Relaxed point defects in Li5Rb27Si32 (P1)

Each is one defect in a periodic cell, named by the atoms that it adds and removes. Nearby atoms may have rearranged, and its site needn't be the most stable one. Unless it was free, the lattice is the bulk crystal's, which may come from another functional.

One Si vacancy (Li5Rb27Si31, charge +2), relaxed in r2SCAN:
63
Lattice="-12.7855 0.0015 -0.0265 -0.2024 -0.1358 -12.9352 0.058 -12.9926 -0.0151" pbc="T T T"
Rb -12.566 -6.419 -12.807
Rb -2.487 -10.33 -12.486
Rb -3.043 -3.748 -12.379
Si -9.851 -11.827 -12.298
Si -11.688 -10.27 -12.052
Si -8.464 -5.285 -12.121
Si -6.803 -3.678 -11.993
Rb -11.653 -2.771 -10.655
Si -11.417 -12.161 -10.491
Rb -6.438 -9.163 -10.49
Si -6.83 -5.432 -10.477
Si -9.906 -10.31 -10.448
Rb -1.894 -0.458 -10.155
Rb -3.343 -6.915 -9.882
Li -0.145 -10.098 -9.668
Rb -8.161 -0.182 -9.508
Rb -10.061 -7.118 -9.289
Si -4.739 -11.888 -9.15
Si -2.97 -10.276 -9.054
Si -0.304 -5.567 -9.013
Si -1.863 -3.763 -9.018
Rb -5.101 -2.552 -8.934
Si -4.799 -10.068 -7.517
Si -12.818 -3.671 -7.514
Si -3.166 -11.855 -7.289
Si -1.849 -5.257 -7.165
Rb -8.518 -10.133 -7.098
Rb -9.235 -3.734 -7.127
Rb -12.104 -12.48 -6.761
Li -5.636 -12.606 -6.624
Li -12.124 -6.159 -6.545
Rb -5.585 -6.079 -6.249
Rb -1.956 -8.628 -6.109
Si -8.22 -0.52 -5.963
Rb -2.765 -2.099 -5.933
Si -9.522 -6.969 -5.801
Si -11.292 -8.633 -5.718
Si -6.401 -2.133 -5.705
Rb -6.25 -9.612 -4.165
Rb -11.618 -3.12 -4.174
Si -11.244 -6.821 -4.078
Si -8.202 -2.059 -4.146
Si -6.612 -0.274 -4.145
Si -9.601 -8.557 -4.031
Rb -3.217 -11.964 -3.728
Rb -1.726 -5.492 -3.564
Rb -9.699 -11.962 -3.169
Rb -8.255 -5.432 -2.961
Rb -12.681 -9.646 -2.568
Si -0.236 -0.296 -2.559
Si -3.347 -8.48 -2.505
Si -4.923 -6.692 -2.477
Rb -5.169 -3.038 -2.529
Si -1.814 -2.083 -2.549
Si -5.128 -8.556 -0.917
Si -0.083 -2.094 -0.917
Rb -9.317 -1.942 -0.847
Si -1.91 -0.478 -0.794
Si -3.293 -6.956 -0.671
Rb -8.727 -8.552 -0.635
Rb -5.607 -12.394 -0.296
Li -12.137 -12.6 -0.117
Li -5.676 -6.151 -0.079

One Si vacancy (Li5Rb27Si31, charge -2), relaxed in r2SCAN:
63
Lattice="-12.7855 0.0015 -0.0265 -0.2024 -0.1358 -12.9352 0.058 -12.9926 -0.0151" pbc="T T T"
Rb -12.406 -6.506 -12.788
Rb -2.588 -10.347 -12.534
Rb -2.967 -3.766 -12.433
Si -8.446 -5.405 -12.169
Si -10.108 -12.023 -12.076
Si -11.84 -10.298 -12.052
Si -6.59 -3.819 -12.134
Rb -11.587 -2.687 -10.65
Rb -6.574 -9.305 -10.61
Si -6.736 -5.583 -10.439
Si -8.275 -3.766 -10.449
Si -10.491 -10.765 -10.059
Rb -3.396 -6.887 -10.054
Rb -1.358 -0.155 -10.137
Li -0.199 -9.894 -9.727
Rb -8.223 -0.262 -9.498
Rb -10.027 -7.162 -9.425
Si -4.663 -11.938 -9.165
Si -2.994 -10.224 -9.061
Si -1.836 -3.677 -9.064
Rb -5.177 -2.593 -9.087
Si -0.357 -5.56 -9.023
Si -4.863 -10.087 -7.568
Si -12.855 -3.7 -7.493
Si -3.136 -11.775 -7.271
Si -1.967 -5.212 -7.241
Rb -8.613 -10.136 -7.145
Rb -9.243 -3.666 -7.11
Li -5.635 -12.59 -6.641
Rb -12.021 -12.139 -6.609
Li -12.122 -6.128 -6.582
Rb -5.749 -6.041 -6.513
Rb -2.034 -8.559 -6.13
Rb -2.772 -2.027 -5.994
Si -9.519 -6.95 -5.796
Si -8.201 -0.449 -5.832
Si -11.352 -8.535 -5.681
Si -6.391 -2.084 -5.712
Rb -6.287 -9.614 -4.177
Rb -11.529 -3.058 -4.193
Si -11.204 -6.731 -4.051
Si -8.122 -2.051 -4.066
Si -6.517 -0.282 -4.081
Si -9.642 -8.537 -4.014
Rb -3.218 -11.946 -3.69
Rb -1.713 -5.495 -3.637
Rb -9.611 -11.993 -2.858
Rb -8.184 -5.484 -2.841
Si -3.303 -8.527 -2.621
Si -4.866 -6.724 -2.617
Si -1.79 -2.098 -2.599
Si -0.249 -0.274 -2.646
Rb -12.655 -9.591 -2.458
Rb -5.119 -3.135 -2.529
Si -5.091 -8.552 -1.028
Si -12.79 -2.053 -1.034
Si -3.243 -6.968 -0.818
Si -1.868 -0.485 -0.842
Rb -9.182 -2.014 -0.608
Rb -8.754 -8.698 -0.461
Rb -5.722 -12.571 -0.258
Li -12.161 -12.554 -0.227
Li -5.726 -6.128 -0.039

One Si vacancy (Li5Rb27Si31, charge -4), relaxed in r2SCAN:
63
Lattice="-12.7855 0.0015 -0.0265 -0.2024 -0.1358 -12.9352 0.058 -12.9926 -0.0151" pbc="T T T"
Rb -12.263 -6.433 -12.585
Rb -2.321 -10.144 -12.499
Rb -2.936 -3.811 -12.436
Si -9.749 -11.919 -12.325
Si -8.293 -5.394 -12.232
Si -11.585 -10.322 -12.079
Si -6.535 -3.686 -12.115
Si -9.752 -10.332 -10.554
Rb -6.399 -9.095 -10.578
Rb -11.672 -2.795 -10.632
Si -11.282 -12.176 -10.476
Si -6.574 -5.48 -10.473
Si -8.263 -3.8 -10.472
Rb -1.846 -0.323 -10.115
Rb -3.243 -6.838 -9.983
Rb -8.247 -0.398 -9.467
Li -12.157 -9.892 -9.427
Rb -9.861 -6.923 -9.359
Si -4.943 -12.004 -9.121
Si -3.265 -10.297 -9.136
Si -1.877 -3.652 -8.963
Rb -5.201 -2.654 -8.963
Si -0.29 -5.44 -8.864
Si -5.019 -10.171 -7.515
Si -3.283 -11.85 -7.343
Si -0.123 -3.551 -7.329
Rb -8.662 -10.212 -7.19
Si -1.934 -5.157 -7.105
Rb -9.309 -3.738 -7.102
Li -5.751 -12.674 -6.612
Rb -12.138 -12.388 -6.617
Li -12.061 -6.07 -6.493
Rb -1.985 -8.63 -6.374
Rb -5.93 -6.185 -6.447
Si -9.504 -7.026 -5.914
Rb -2.898 -2.049 -5.87
Si -11.44 -8.473 -5.79
Si -8.264 -0.557 -5.841
Si -6.462 -2.193 -5.687
Rb -6.339 -9.652 -4.246
Si -9.669 -8.717 -4.214
Si -6.581 -0.353 -4.097
Rb -11.624 -2.98 -4.044
Si -8.183 -2.125 -4.047
Rb -3.319 -11.853 -3.704
Rb -1.655 -5.565 -3.509
Rb -9.664 -11.973 -3.056
Rb -8.517 -5.623 -2.962
Rb -12.636 -9.407 -2.655
Si -3.338 -8.505 -2.632
Si -0.34 -0.098 -2.559
Si -5.035 -6.83 -2.547
Rb -5.212 -3.249 -2.528
Si -1.863 -1.942 -2.48
Si -5.104 -8.727 -1.038
Si -0.102 -1.894 -0.907
Rb -8.655 -8.583 -0.779
Si -3.364 -7.026 -0.767
Si -1.963 -0.293 -0.759
Rb -9.255 -2.184 -0.652
Rb -5.604 -12.565 -0.157
Li -12.093 -12.536 -0.118
Li -5.728 -6.12 -0.052

One Si vacancy (Li5Rb27Si31, charge -1, atomic moments summing to 0.3 μB), relaxed in r2SCAN:
63
Lattice="-12.7855 0.0015 -0.0265 -0.2024 -0.1358 -12.9352 0.058 -12.9926 -0.0151" pbc="T T T"
Rb -12.428 -6.472 -12.808
Rb -2.59 -10.338 -12.54
Rb -2.971 -3.768 -12.446
Si -8.449 -5.401 -12.176
Si -10.014 -11.961 -12.068
Si -6.588 -3.824 -12.128
Si -11.861 -10.278 -12.001
Rb -11.591 -2.762 -10.673
Rb -6.502 -9.273 -10.611
Si -6.743 -5.587 -10.437
Si -8.278 -3.769 -10.446
Si -10.589 -10.854 -10.064
Rb -1.412 -0.182 -10.144
Rb -3.388 -6.853 -10.047
Li -0.262 -9.782 -9.728
Rb -8.175 -0.293 -9.491
Rb -10.021 -7.147 -9.426
Si -4.648 -11.938 -9.176
Si -2.999 -10.205 -9.069
Si -1.823 -3.686 -9.071
Rb -5.166 -2.613 -9.074
Si -0.342 -5.567 -9.011
Si -4.858 -10.094 -7.568
Si -12.839 -3.692 -7.497
Si -3.124 -11.775 -7.286
Si -1.951 -5.198 -7.231
Rb -8.591 -10.136 -7.139
Rb -9.236 -3.692 -7.103
Li -5.63 -12.591 -6.64
Rb -12.053 -12.139 -6.555
Li -12.123 -6.138 -6.576
Rb -5.742 -6.028 -6.498
Rb -2.053 -8.541 -6.117
Rb -2.776 -2.034 -5.993
Si -9.519 -6.982 -5.797
Si -8.22 -0.453 -5.844
Si -11.356 -8.565 -5.689
Si -6.397 -2.072 -5.711
Rb -6.279 -9.597 -4.192
Rb -11.535 -3.079 -4.181
Si -11.213 -6.76 -4.062
Si -8.135 -2.051 -4.073
Si -6.545 -0.267 -4.085
Si -9.651 -8.566 -4.015
Rb -3.229 -11.945 -3.7
Rb -1.722 -5.493 -3.625
Rb -9.602 -11.998 -2.87
Rb -8.194 -5.492 -2.858
Si -3.307 -8.532 -2.622
Si -4.871 -6.731 -2.61
Si -1.782 -2.078 -2.591
Si -0.237 -0.256 -2.64
Rb -12.672 -9.584 -2.452
Rb -5.125 -3.144 -2.544
Si -5.1 -8.566 -1.035
Si -12.782 -2.034 -1.027
Si -3.253 -6.985 -0.808
Si -1.857 -0.465 -0.835
Rb -9.171 -2.033 -0.619
Rb -8.753 -8.673 -0.501
Rb -5.679 -12.586 -0.267
Li -12.117 -12.533 -0.209
Li -5.731 -6.131 -0.045

One Si vacancy (Li5Rb27Si31, charge -3, atomic moments summing to 0.3 μB), relaxed in r2SCAN:
63
Lattice="-12.7855 0.0015 -0.0265 -0.2024 -0.1358 -12.9352 0.058 -12.9926 -0.0151" pbc="T T T"
Rb -12.242 -6.411 -12.568
Rb -2.339 -10.182 -12.476
Rb -2.938 -3.811 -12.418
Si -9.79 -11.847 -12.337
Si -8.302 -5.383 -12.246
Si -6.535 -3.693 -12.11
Si -11.623 -10.256 -12.039
Rb -6.394 -9.109 -10.571
Rb -11.668 -2.745 -10.599
Si -11.295 -12.133 -10.465
Si -9.756 -10.293 -10.549
Si -6.614 -5.492 -10.474
Si -8.278 -3.788 -10.484
Rb -1.847 -0.318 -10.104
Rb -3.299 -6.862 -9.991
Rb -8.254 -0.374 -9.478
Rb -9.838 -6.903 -9.351
Li -12.085 -9.865 -9.319
Si -4.935 -12.009 -9.121
Si -3.265 -10.296 -9.116
Si -1.888 -3.678 -8.971
Rb -5.229 -2.652 -8.957
Si -0.318 -5.484 -8.928
Si -5.028 -10.184 -7.505
Si -0.115 -3.623 -7.365
Si -3.285 -11.861 -7.331
Rb -8.633 -10.217 -7.188
Si -1.946 -5.215 -7.145
Rb -9.304 -3.709 -7.105
Li -5.752 -12.668 -6.597
Rb -12.138 -12.396 -6.621
Li -12.109 -6.145 -6.56
Rb -5.911 -6.192 -6.479
Rb -2.039 -8.657 -6.326
Si -11.454 -8.559 -5.903
Si -9.556 -7.004 -5.914
Rb -2.892 -2.077 -5.886
Si -8.274 -0.543 -5.835
Si -6.468 -2.167 -5.656
Si -9.702 -8.653 -4.252
Rb -6.329 -9.641 -4.218
Rb -11.613 -3.005 -4.081
Si -6.606 -0.327 -4.065
Si -8.204 -2.099 -4.029
Rb -3.312 -11.899 -3.706
Rb -1.635 -5.586 -3.546
Rb -9.685 -11.956 -3.063
Rb -8.436 -5.574 -2.986
Rb -12.654 -9.422 -2.66
Si -3.324 -8.526 -2.633
Si -0.317 -0.133 -2.554
Si -4.988 -6.819 -2.548
Rb -5.197 -3.223 -2.523
Si -1.836 -1.981 -2.492
Si -5.073 -8.701 -1.012
Si -0.078 -1.924 -0.904
Rb -8.641 -8.558 -0.764
Si -3.315 -7.028 -0.777
Si -1.943 -0.339 -0.763
Rb -9.245 -2.139 -0.636
Rb -5.58 -12.567 -0.128
Li -12.1 -12.519 -0.104
Li -5.709 -6.111 -0.061

One interstitial Rb atom (Li5Rb28Si32, charge +1), relaxed in r2SCAN:
65
Lattice="-12.7855 0.0015 -0.0265 -0.2024 -0.1358 -12.9352 0.058 -12.9926 -0.0151" pbc="T T T"
Rb -2.644 -10.606 -12.64
Rb -2.973 -3.9 -12.453
Si -8.447 -5.245 -12.373
Si -9.768 -11.751 -12.263
Si -6.574 -3.699 -12.244
Si -11.745 -10.405 -12.086
Rb -0.905 -7.756 -11.271
Rb -6.443 -9.2 -10.67
Si -6.819 -5.473 -10.586
Si -8.323 -3.635 -10.618
Rb -11.694 -2.843 -10.632
Si -11.338 -12.289 -10.546
Si -10.055 -10.258 -10.395
Rb -1.871 -0.555 -10.193
Li -12.875 -10.474 -9.578
Rb -3.774 -6.747 -9.575
Rb -8.148 -0.225 -9.521
Rb -9.881 -6.84 -9.412
Si -4.64 -11.857 -9.227
Si -2.91 -10.196 -9.201
Rb -5.258 -2.584 -9.105
Si -1.939 -3.795 -8.979
Si -0.326 -5.539 -8.872
Si -4.711 -10.004 -7.634
Si -0.11 -3.597 -7.45
Si -3.04 -11.751 -7.39
Rb -8.455 -10.032 -7.181
Rb -9.183 -3.64 -7.203
Si -1.888 -5.198 -7.055
Rb -11.941 -12.558 -6.685
Li -5.557 -12.545 -6.693
Li -12.063 -6.122 -6.552
Rb -5.62 -5.889 -6.159
Rb -1.885 -8.605 -6.146
Rb -2.81 -2.001 -6.002
Si -9.452 -6.921 -5.852
Si -8.141 -0.411 -5.938
Si -11.217 -8.585 -5.701
Si -6.357 -2.056 -5.741
Rb -11.486 -3.038 -4.306
Rb -6.152 -9.582 -4.247
Si -6.492 -0.219 -4.151
Si -11.134 -6.739 -4.111
Si -8.113 -1.973 -4.133
Si -9.498 -8.478 -4.043
Rb -3.127 -11.961 -3.771
Rb -1.7 -5.566 -3.583
Rb -9.594 -11.905 -3.11
Rb -8.022 -5.39 -3.026
Si -1.666 -2.145 -2.669
Rb -12.595 -9.585 -2.565
Si -3.235 -8.571 -2.583
Rb -5.045 -3.087 -2.586
Si -0.173 -0.281 -2.596
Si -4.789 -6.762 -2.529
Si -5.063 -8.65 -1.039
Si -12.736 -2.115 -1.042
Si -1.854 -0.623 -0.862
Rb -11.581 -5.474 -0.805
Si -3.221 -7.092 -0.7
Rb -9.147 -1.884 -0.707
Rb -8.643 -8.508 -0.614
Rb -5.67 -12.699 -0.343
Li -12.085 -12.661 -0.153
Li -5.693 -6.091 -0.072

One interstitial Si atom (Li5Rb27Si33, charge +2), relaxed in r2SCAN:
65
Lattice="-12.7855 0.0015 -0.0265 -0.2024 -0.1358 -12.9352 0.058 -12.9926 -0.0151" pbc="T T T"
Rb -2.953 -3.898 -12.452
Si -8.311 -5.361 -12.351
Si -9.75 -11.977 -12.321
Si -11.486 -10.342 -12.26
Rb -2.358 -10.31 -12.326
Si -6.484 -3.748 -12.227
Si -9.597 -10.317 -10.674
Si -6.641 -5.52 -10.573
Si -8.229 -3.737 -10.603
Rb -11.576 -2.808 -10.619
Si -11.281 -12.122 -10.502
Rb -6.183 -9.096 -10.542
Rb -3.278 -6.91 -10.13
Si -11.836 -9.885 -9.964
Rb -1.811 -0.474 -10.003
Rb -9.722 -6.838 -9.471
Rb -7.96 -0.407 -9.436
Si -4.655 -11.922 -9.143
Si -0.181 -5.613 -9.073
Si -1.832 -3.902 -9.083
Rb -5.123 -2.722 -9.062
Si -2.992 -10.189 -8.895
Li -0.201 -8.158 -8.235
Si -4.939 -10.176 -7.482
Si -12.839 -3.765 -7.524
Si -1.822 -5.426 -7.261
Si -3.194 -11.84 -7.199
Rb -8.566 -10.206 -7.176
Rb -9.212 -3.712 -7.202
Rb -12.362 -12.043 -6.67
Rb -5.715 -6.156 -6.674
Li -5.607 -12.694 -6.581
Li -12.069 -6.064 -6.537
Rb -2.762 -2.189 -5.977
Si -9.571 -7.048 -5.918
Si -8.141 -0.557 -5.918
Rb -2.376 -8.593 -5.818
Si -11.494 -8.549 -5.844
Si -6.344 -2.198 -5.754
Rb -11.526 -3.094 -4.268
Si -9.723 -8.724 -4.237
Si -8.134 -2.19 -4.186
Rb -6.252 -9.774 -4.141
Si -11.198 -6.839 -4.126
Si -6.535 -0.428 -4.085
Rb -3.235 -12.109 -3.619
Rb -1.718 -5.583 -3.624
Rb -9.604 -12.125 -3.19
Rb -8.075 -5.552 -3.14
Rb -12.692 -9.66 -2.638
Si -4.816 -6.956 -2.596
Rb -5.067 -3.306 -2.632
Si -0.158 -0.311 -2.56
Si -3.236 -8.739 -2.504
Si -1.692 -2.119 -2.513
Si -12.685 -2.146 -0.979
Si -4.997 -8.72 -0.921
Rb -8.487 -8.465 -0.876
Si -3.182 -7.092 -0.786
Rb -9.05 -2.185 -0.831
Si -1.733 -0.549 -0.71
Rb -5.331 -12.776 -0.189
Li -12.069 -12.737 -0.198
Rb -12.014 -5.887 -0.167
Li -5.628 -6.147 -0.122

One interstitial Si atom (Li5Rb27Si33, charge +4), relaxed in r2SCAN:
65
Lattice="-12.7855 0.0015 -0.0265 -0.2024 -0.1358 -12.9352 0.058 -12.9926 -0.0151" pbc="T T T"
Li -12.456 -12.794 -12.856
Rb -12.495 -5.926 -12.762
Si -8.405 -5.262 -12.587
Rb -3.051 -3.767 -12.533
Si -6.584 -3.66 -12.362
Rb -2.487 -10.302 -12.323
Si -12.098 -9.466 -10.849
Si -8.408 -3.666 -10.814
Si -6.837 -5.45 -10.726
Rb -6.336 -9.065 -10.486
Rb -11.648 -2.546 -10.53
Si -11.973 -11.795 -10.35
Rb -2.088 -0.689 -10.317
Rb -3.549 -6.565 -10.208
Rb -9.901 -6.803 -9.868
Rb -8.162 -0.282 -9.785
Si -10.178 -10.349 -9.735
Si -0.25 -5.405 -9.171
Rb -5.335 -2.732 -9.158
Si -4.458 -11.752 -9.076
Li -0.64 -7.905 -9.077
Si -3.033 -9.836 -9.016
Si -1.941 -3.771 -8.992
Si -0.599 -10.56 -8.844
Si -11.423 -9.644 -7.845
Si -2.652 -11.756 -7.487
Si -12.873 -3.704 -7.504
Si -1.83 -5.406 -7.289
Rb -9.086 -4.019 -7.348
Rb -7.954 -10.392 -7.137
Si -4.419 -10.195 -7.149
Li -12.203 -6.076 -6.765
Rb -11.906 -0.08 -6.777
Li -5.424 -12.826 -6.712
Si -10.229 -7.726 -6.55
Rb -5.213 -6.233 -6.314
Si -7.983 -0.767 -6.232
Rb -2.747 -2.142 -5.986
Rb -1.829 -8.609 -5.76
Si -6.235 -2.4 -5.831
Si -11.326 -9.622 -5.367
Si -9.345 -8.643 -4.555
Si -11.437 -7.383 -4.513
Si -8.082 -2.223 -4.347
Si -6.44 -0.481 -4.334
Rb -11.508 -3.241 -4.184
Rb -6.054 -9.868 -3.99
Rb -2.851 -11.965 -3.887
Rb -9.534 -12.149 -3.563
Rb -1.675 -5.544 -3.553
Rb -8.111 -5.616 -3.257
Rb -5.018 -3.299 -2.695
Si -4.804 -6.906 -2.615
Si -1.576 -2.029 -2.611
Si -3.212 -8.679 -2.474
Si -12.712 -0.292 -2.477
Rb -12.638 -9.652 -2.063
Rb -9.204 -2.104 -0.989
Si -5.036 -8.641 -0.923
Si -12.771 -2.117 -0.861
Si -1.767 -0.449 -0.862
Si -3.223 -7.02 -0.76
Rb -5.239 -12.841 -0.729
Rb -8.627 -8.504 -0.669
Li -5.71 -6.077 -0.202

One interstitial Si atom (Li5Rb27Si33, charge -2), relaxed in r2SCAN:
65
Lattice="-12.7855 0.0015 -0.0265 -0.2024 -0.1358 -12.9352 0.058 -12.9926 -0.0151" pbc="T T T"
Rb -5.626 -12.766 -12.767
Si -11.362 -10.358 -12.361
Si -8.288 -5.265 -12.373
Si -9.619 -12.009 -12.28
Rb -2.065 -9.723 -12.276
Rb -2.639 -4.116 -12.206
Si -6.451 -3.681 -12.064
Si -11.358 -12.04 -10.577
Si -9.705 -10.297 -10.641
Rb -6.394 -9.192 -10.623
Rb -11.775 -3.027 -10.579
Si -6.722 -5.549 -10.536
Si -8.29 -3.765 -10.534
Si -0.244 -7.017 -10.413
Rb -1.95 -0.257 -10.131
Li -12.118 -9.373 -10.009
Rb -3.572 -6.897 -9.891
Rb -9.803 -6.845 -9.457
Rb -8.386 -0.435 -9.382
Si -3.467 -10.381 -9.161
Si -5.11 -12.084 -8.956
Rb -5.319 -2.708 -8.864
Si -0.738 -5.465 -8.843
Si -1.99 -3.481 -8.802
Si -5.133 -10.146 -7.47
Si -3.386 -11.807 -7.257
Si -0.158 -3.713 -7.253
Rb -8.709 -10.238 -7.21
Rb -9.327 -3.747 -7.082
Si -2.21 -5.077 -7.012
Rb -12.325 -12.46 -6.842
Rb -1.926 -8.58 -6.706
Li -12.162 -6.202 -6.659
Li -5.829 -12.688 -6.496
Rb -5.717 -6.233 -6.306
Si -9.556 -7.07 -5.877
Rb -2.931 -1.979 -5.808
Si -8.337 -0.566 -5.767
Si -11.374 -8.66 -5.724
Si -6.541 -2.205 -5.582
Rb -6.357 -9.741 -4.166
Si -11.263 -6.791 -4.169
Rb -11.638 -3.082 -4.114
Si -9.688 -8.578 -4.032
Si -8.284 -2.117 -3.968
Si -6.668 -0.374 -3.988
Rb -3.341 -11.935 -3.56
Rb -1.799 -5.517 -3.631
Rb -9.727 -11.998 -2.978
Rb -8.213 -5.481 -3.048
Si -3.321 -8.519 -2.734
Rb -12.781 -9.622 -2.643
Si -5.069 -6.903 -2.641
Si -0.296 -0.261 -2.561
Rb -5.147 -3.231 -2.438
Si -1.84 -2.077 -2.444
Si -4.984 -8.728 -1.031
Si -12.785 -2.039 -0.962
Si -3.341 -6.942 -0.94
Rb -8.478 -8.534 -0.7
Si -1.849 -0.459 -0.695
Rb -9.145 -2.064 -0.605
Rb -11.708 -6.016 -0.541
Li -12.065 -12.628 -0.096
Li -5.675 -6.109 -0.094

One interstitial Si atom (Li5Rb27Si33, charge +1, atomic moments summing to 0.3 μB), relaxed in r2SCAN:
65
Lattice="-12.7855 0.0015 -0.0265 -0.2024 -0.1358 -12.9352 0.058 -12.9926 -0.0151" pbc="T T T"
Si -9.618 -11.891 -12.41
Si -11.501 -10.424 -12.379
Rb -2.943 -3.889 -12.434
Rb -2.249 -10.281 -12.304
Si -8.299 -5.378 -12.335
Si -6.477 -3.764 -12.199
Si -11.275 -12.101 -10.577
Si -9.562 -10.382 -10.596
Rb -6.208 -9.159 -10.558
Si -6.633 -5.547 -10.555
Si -8.223 -3.766 -10.578
Rb -11.586 -2.78 -10.617
Si -11.791 -9.713 -10.171
Rb -3.266 -6.917 -10.118
Rb -1.808 -0.427 -10.034
Rb -9.71 -6.869 -9.452
Rb -8.038 -0.384 -9.485
Si -4.708 -11.962 -9.1
Si -1.836 -3.871 -9.058
Si -0.183 -5.583 -9.047
Rb -5.148 -2.701 -9.047
Si -3.077 -10.197 -8.908
Li -12.875 -8.154 -8.326
Si -4.994 -10.2 -7.461
Si -12.847 -3.739 -7.497
Si -3.21 -11.828 -7.189
Rb -8.6 -10.219 -7.166
Si -1.83 -5.401 -7.242
Rb -9.231 -3.699 -7.191
Rb -12.349 -11.946 -6.928
Rb -5.749 -6.173 -6.686
Li -5.64 -12.703 -6.58
Li -12.081 -6.054 -6.51
Rb -2.763 -2.156 -5.957
Rb -2.372 -8.593 -5.858
Si -9.583 -7.015 -5.898
Si -8.15 -0.583 -5.905
Si -11.486 -8.529 -5.822
Si -6.354 -2.222 -5.729
Si -9.705 -8.699 -4.223
Rb -11.532 -3.094 -4.236
Si -8.14 -2.197 -4.154
Rb -6.25 -9.786 -4.121
Si -11.198 -6.838 -4.086
Si -6.537 -0.438 -4.078
Rb -3.223 -12.119 -3.609
Rb -1.706 -5.574 -3.608
Rb -9.635 -12.122 -3.186
Rb -8.08 -5.554 -3.101
Rb -12.687 -9.726 -2.685
Si -4.808 -6.957 -2.588
Rb -5.081 -3.305 -2.605
Si -0.168 -0.357 -2.56
Si -3.214 -8.729 -2.513
Si -1.732 -2.144 -2.499
Si -12.704 -2.182 -0.982
Si -4.966 -8.729 -0.919
Rb -8.488 -8.499 -0.837
Si -3.166 -7.09 -0.786
Rb -9.05 -2.133 -0.775
Si -1.736 -0.564 -0.709
Li -12.001 -12.745 -0.202
Rb -5.362 -12.72 -0.162
Li -5.619 -6.165 -0.107
Rb -12.028 -6.016 -0.111

One interstitial Si atom (Li5Rb27Si33, charge +3, atomic moments summing to 0.4 μB), relaxed in r2SCAN:
65
Lattice="-12.7855 0.0015 -0.0265 -0.2024 -0.1358 -12.9352 0.058 -12.9926 -0.0151" pbc="T T T"
Li -12.404 -12.722 -12.863
Rb -12.479 -6.008 -12.899
Si -8.365 -5.254 -12.501
Rb -2.975 -3.809 -12.471
Rb -2.538 -10.326 -12.444
Si -6.526 -3.664 -12.348
Si -12.12 -9.649 -11.18
Si -8.319 -3.612 -10.769
Si -6.755 -5.409 -10.67
Rb -6.338 -9.07 -10.467
Rb -11.618 -2.601 -10.536
Si -11.733 -11.894 -10.305
Rb -3.51 -6.722 -10.183
Rb -1.969 -0.614 -10.223
Si -10.229 -10.109 -9.78
Rb -9.84 -6.696 -9.732
Rb -8.265 -0.197 -9.692
Li -0.48 -7.922 -9.306
Si -0.293 -5.432 -9.282
Si -4.622 -11.89 -9.153
Si -0.458 -10.469 -9.109
Si -2.973 -10.16 -9.101
Rb -5.291 -2.618 -9.148
Si -1.94 -3.783 -8.965
Si -11.507 -9.26 -7.902
Si -12.814 -3.847 -7.523
Si -2.986 -11.914 -7.384
Si -4.603 -10.166 -7.373
Si -1.79 -5.51 -7.343
Rb -9.09 -3.942 -7.3
Rb -8.128 -10.356 -7.084
Li -12.133 -6.432 -6.928
Rb -11.988 -12.843 -6.72
Li -5.48 -12.826 -6.666
Rb -5.308 -6.122 -6.417
Si -9.775 -7.468 -6.186
Si -8.01 -0.74 -6.138
Rb -2.701 -2.22 -5.975
Rb -1.914 -8.748 -5.904
Si -6.23 -2.35 -5.787
Si -11.32 -9.312 -5.49
Si -11.334 -7.165 -4.407
Si -8.075 -2.25 -4.291
Si -9.436 -8.715 -4.21
Rb -11.499 -3.299 -4.218
Si -6.472 -0.477 -4.238
Rb -6.092 -9.825 -4.072
Rb -2.996 -12.048 -3.801
Rb -1.695 -5.595 -3.674
Rb -9.587 -12.152 -3.522
Rb -8.135 -5.66 -3.166
Si -4.818 -6.882 -2.66
Rb -4.987 -3.31 -2.676
Si -1.558 -2.083 -2.576
Si -3.251 -8.674 -2.535
Si -12.76 -0.284 -2.495
Rb -12.638 -9.628 -2.205
Si -5.069 -8.611 -0.97
Si -12.71 -2.099 -0.864
Rb -9.167 -2.109 -0.948
Si -3.224 -7.016 -0.82
Si -1.757 -0.494 -0.823
Rb -5.256 -12.936 -0.533
Rb -8.719 -8.573 -0.467
Li -5.706 -6.087 -0.191

One interstitial Si atom (Li5Rb27Si33, charge -1, atomic moments summing to 0.4 μB), relaxed in r2SCAN:
65
Lattice="-12.7855 0.0015 -0.0265 -0.2024 -0.1358 -12.9352 0.058 -12.9926 -0.0151" pbc="T T T"
Rb -5.659 -12.756 -12.795
Si -11.418 -10.325 -12.352
Rb -2.163 -9.989 -12.376
Si -8.297 -5.286 -12.358
Rb -2.781 -3.987 -12.314
Si -9.667 -11.958 -12.243
Si -6.466 -3.699 -12.072
Rb -11.793 -3.113 -10.65
Si -11.425 -12.015 -10.564
Si -9.798 -10.25 -10.594
Rb -6.425 -9.213 -10.596
Si -0.16 -6.935 -10.486
Si -6.72 -5.55 -10.52
Si -8.295 -3.765 -10.534
Rb -1.946 -0.338 -10.09
Li -12.336 -9.453 -10.036
Rb -3.513 -6.933 -10.005
Rb -9.805 -6.861 -9.442
Rb -8.404 -0.402 -9.388
Si -3.395 -10.364 -9.133
Si -5.057 -12.067 -8.974
Rb -5.334 -2.695 -8.884
Si -2.024 -3.625 -8.841
Si -0.68 -5.569 -8.741
Si -5.093 -10.148 -7.465
Si -0.177 -3.678 -7.346
Si -3.356 -11.818 -7.247
Rb -8.678 -10.224 -7.185
Rb -9.299 -3.73 -7.104
Si -2.171 -5.134 -6.969
Rb -12.31 -12.299 -6.831
Li -5.819 -12.682 -6.509
Rb -2.003 -8.604 -6.49
Li -12.151 -6.139 -6.526
Rb -5.723 -6.247 -6.344
Si -9.548 -7.032 -5.881
Rb -2.944 -2.01 -5.836
Si -8.339 -0.559 -5.777
Si -11.369 -8.618 -5.732
Si -6.535 -2.191 -5.592
Rb -11.634 -3.029 -4.18
Rb -6.32 -9.732 -4.138
Si -9.66 -8.568 -4.059
Si -11.229 -6.776 -4.144
Si -8.278 -2.112 -3.977
Si -6.671 -0.357 -4
Rb -3.338 -11.954 -3.574
Rb -1.789 -5.519 -3.56
Rb -8.153 -5.476 -3.05
Rb -9.711 -11.99 -2.969
Si -3.293 -8.547 -2.679
Rb -12.742 -9.614 -2.64
Si -4.996 -6.886 -2.593
Si -0.29 -0.246 -2.564
Rb -5.16 -3.204 -2.46
Si -1.829 -2.069 -2.479
Si -4.987 -8.725 -0.999
Si -12.772 -2.051 -0.995
Si -3.291 -6.994 -0.863
Rb -8.489 -8.544 -0.686
Si -1.841 -0.478 -0.704
Rb -11.677 -5.935 -0.65
Rb -9.121 -2.029 -0.599
Li -12.057 -12.636 -0.092
Li -5.672 -6.114 -0.082
